Relaxed structures: Fm-3m Cu(100) on I-42d CdSnP2(100)

10 cells of Cu(100) on 1 of CdSnP2(100), with [01-3] along [010]; the film is strained by +4.7% and +2.5% in the plane and −5.4% along its normal. The learned potential PET-MAD placed the film on the substrate, for up to three pairs of terminations. DFT then relaxed up to 6 Å on each side of the interface, with the rest of the substrate held and the rest of the film rigid, and the same atoms of each slab alone.

The interface (Cd16Cu70P32Sn16), relaxed in r2SCAN+rVV10:
134
Lattice="5.9115 0 0 0 11.5636 0 0 0 48" pbc="T T F"
P 3.879 8.161 6.766
P 2.323 9.686 6.844
Sn 3.438 0.091 8.225
Sn 0.063 8.886 8.234
Cd 3.311 6.327 8.444
Cd 5.4 2.183 8.639
P 1.642 1.321 9.633
P 4.406 4.334 9.662
P 1.308 7.211 9.691
P 4.55 10.14 9.9
Sn 2.901 2.884 11.16
Sn 5.895 5.75 11.197
Cd 2.915 8.645 11.173
Cd 0.101 0.061 11.269
P 1.478 4.336 12.625
P 4.387 1.445 12.672
P 4.48 7.227 12.672
P 1.478 10.118 12.718
Sn 2.956 0 14.15
Cd 0 2.891 14.15
Cd 2.956 5.782 14.15
Sn 0 8.673 14.15
P 1.524 1.445 15.627
P 1.431 7.227 15.627
P 4.434 10.118 15.581
P 4.434 4.336 15.674
Cd 0 0 17.105
Sn 2.956 2.891 17.105
Sn 0 5.782 17.105
Cd 2.956 8.673 17.105
P 1.478 4.336 18.537
P 4.387 1.445 18.583
P 4.48 7.227 18.583
P 1.478 10.118 18.63
Sn 2.956 0 20.061
Cd 0 2.891 20.061
Cd 2.956 5.782 20.061
Sn 0 8.673 20.061
P 1.524 1.445 21.539
P 1.431 7.227 21.539
P 4.434 10.118 21.492
P 4.434 4.336 21.585
Cd 0 0 23.017
Sn 2.956 2.891 23.017
Sn 0 5.782 23.017
Cd 2.956 8.673 23.017
P 1.478 4.336 24.448
P 4.387 1.445 24.495
P 4.48 7.227 24.495
P 1.478 10.118 24.541
Sn 0.019 8.68 25.946
Cd 0.014 2.912 25.973
Cd 2.87 5.813 25.967
Sn 2.971 11.526 25.99
P 1.561 1.465 27.444
P 4.415 4.402 27.4
P 4.504 10.094 27.449
P 1.327 7.219 27.501
Sn 3.213 2.773 28.892
Cd 3.093 8.408 28.893
Cd 0.087 0.086 29.002
Sn 5.426 6.147 28.978
P 1.159 4.19 29.969
P 3.263 11.044 30.177
Cu 4.058 1.413 31.069
Cu 4.119 7.065 31.122
Cu 0.446 2.437 31.237
Cu 1.786 6.005 31.205
Cu 1.478 0.133 31.303
Cu 2.935 3.671 31.326
Cu 5.237 4.752 31.314
Cu 0.518 8.205 31.274
Cu 5.209 10.477 31.284
Cu 2.798 9.22 31.351
Cu 5.74 0.743 32.939
Cu 2.259 1.865 32.925
Cu 3.405 11.148 32.878
Cu 4.618 3.011 32.969
Cu 1.121 4.199 32.954
Cu 3.503 5.38 32.965
Cu 5.831 6.5 32.955
Cu 2.279 7.586 32.975
Cu 4.637 8.757 32.956
Cu 1.032 9.932 32.971
Cu 1.654 0.127 34.611
Cu 4.009 1.275 34.63
Cu 0.497 2.447 34.617
Cu 2.859 3.601 34.624
Cu 5.24 4.751 34.626
Cu 1.678 5.901 34.645
Cu 0.492 8.217 34.648
Cu 2.854 9.392 34.598
Cu 5.188 10.546 34.607
Cu 4.048 7.074 34.654
Cu 5.808 0.708 36.305
Cu 2.261 1.864 36.305
Cu 4.626 3.02 36.305
Cu 1.079 4.177 36.305
Cu 3.443 5.333 36.305
Cu 5.808 6.489 36.305
Cu 2.261 7.646 36.305
Cu 4.626 8.802 36.305
Cu 1.079 9.959 36.305
Cu 3.443 11.115 36.305
Cu 1.669 0.13 37.961
Cu 4.034 1.286 37.961
Cu 0.487 2.442 37.961
Cu 2.852 3.599 37.961
Cu 5.216 4.755 37.961
Cu 1.669 5.911 37.961
Cu 4.034 7.068 37.961
Cu 0.487 8.224 37.961
Cu 2.852 9.38 37.961
Cu 5.216 10.537 37.961
Cu 5.805 0.709 39.653
Cu 2.258 1.865 39.653
Cu 4.623 3.021 39.653
Cu 1.076 4.178 39.653
Cu 3.441 5.334 39.653
Cu 5.805 6.49 39.653
Cu 2.258 7.647 39.653
Cu 4.623 8.803 39.653
Cu 1.076 9.96 39.653
Cu 3.441 11.116 39.653
Cu 1.667 0.131 41.278
Cu 4.032 1.288 41.278
Cu 0.485 2.444 41.278
Cu 2.85 3.6 41.278
Cu 5.214 4.756 41.278
Cu 1.667 5.913 41.278
Cu 4.032 7.069 41.278
Cu 0.485 8.226 41.278
Cu 2.85 9.382 41.278
Cu 5.214 10.538 41.278

The strained slab of Fm-3m Cu(100) alone (Cu70), relaxed in r2SCAN+rVV10:
70
Lattice="5.9115 0 0 0 11.5636 0 0 0 23.04" pbc="T T F"
Cu 1.68 0.127 6.519
Cu 4.045 1.283 6.519
Cu 0.498 2.44 6.519
Cu 2.863 3.596 6.519
Cu 5.227 4.752 6.519
Cu 1.68 5.909 6.519
Cu 4.045 7.065 6.519
Cu 0.498 8.222 6.519
Cu 2.863 9.378 6.519
Cu 5.227 10.534 6.519
Cu 5.819 0.705 8.149
Cu 2.272 1.861 8.149
Cu 4.636 3.018 8.149
Cu 1.09 4.174 8.149
Cu 3.454 5.331 8.149
Cu 5.819 6.487 8.149
Cu 2.272 7.643 8.149
Cu 4.636 8.8 8.149
Cu 1.09 9.956 8.149
Cu 3.454 11.112 8.149
Cu 1.681 0.127 9.837
Cu 4.046 1.283 9.837
Cu 0.499 2.44 9.837
Cu 2.863 3.596 9.837
Cu 5.228 4.752 9.837
Cu 1.681 5.909 9.837
Cu 4.046 7.065 9.837
Cu 0.499 8.221 9.837
Cu 2.863 9.378 9.837
Cu 5.228 10.534 9.837
Cu 5.819 0.705 11.518
Cu 2.272 1.861 11.518
Cu 4.637 3.018 11.518
Cu 1.09 4.174 11.518
Cu 3.455 5.33 11.518
Cu 5.819 6.487 11.518
Cu 2.272 7.643 11.518
Cu 4.637 8.8 11.518
Cu 1.09 9.956 11.518
Cu 3.455 11.112 11.518
Cu 1.681 0.127 13.175
Cu 4.045 1.283 13.175
Cu 0.498 2.439 13.175
Cu 2.863 3.596 13.175
Cu 5.228 4.752 13.175
Cu 1.681 5.909 13.175
Cu 4.045 7.065 13.175
Cu 0.498 8.221 13.175
Cu 2.863 9.378 13.175
Cu 5.228 10.534 13.175
Cu 5.817 0.706 14.867
Cu 2.27 1.862 14.867
Cu 4.634 3.019 14.867
Cu 1.087 4.175 14.867
Cu 3.452 5.331 14.867
Cu 5.817 6.488 14.867
Cu 2.27 7.644 14.867
Cu 4.634 8.8 14.867
Cu 1.087 9.957 14.867
Cu 3.452 11.113 14.867
Cu 1.679 0.128 16.492
Cu 4.043 1.285 16.492
Cu 0.496 2.441 16.492
Cu 2.861 3.598 16.492
Cu 5.226 4.754 16.492
Cu 1.679 5.91 16.492
Cu 4.043 7.066 16.492
Cu 0.496 8.223 16.492
Cu 2.861 9.379 16.492
Cu 5.226 10.536 16.492
